Relaxed crystal structures

SnGeTe2 (R3m), no spin, relaxed in r2SCAN+rVV10:
{"group": "R3m", "cell": {"a": 4.314, "c": 21.998}, "sites": [["Sn", "3a", 0, 0, 0], ["Ge", "3a", 0, 0, 0.5004], ["Te", "3a", 0, 0, 0.7431], ["Te", "3a", 0, 0, 0.2321]]}

Ge5Te4Se (Imm2), relaxed in r2SCAN+rVV10:
{"group": "Imm2", "cell": {"a": 4.096, "b": 29.453, "c": 4.346}, "sites": [["Ge", "2a", 0, 0, 0], ["Ge", "4d", 0, 0.1996, 0.0349], ["Ge", "4d", 0, 0.4028, 0.0391], ["Te", "4d", 0, 0.0996, 0.1061], ["Te", "4d", 0, 0.3014, 0.1038], ["Se", "2b", 0, 0.5, 0.1185]]}

PbGeS2 (Pmn21), relaxed in r2SCAN+rVV10:
{"group": "Pmn2_1", "cell": {"a": 3.896, "b": 11.095, "c": 4.347}, "sites": [["Pb", "2a", 0, 0.136, 0], ["S", "2a", 0, 0.8915, 0.9497], ["Ge", "2a", 0, 0.6168, 0.2608], ["S", "2a", 0, 0.407, 0.4086]]}
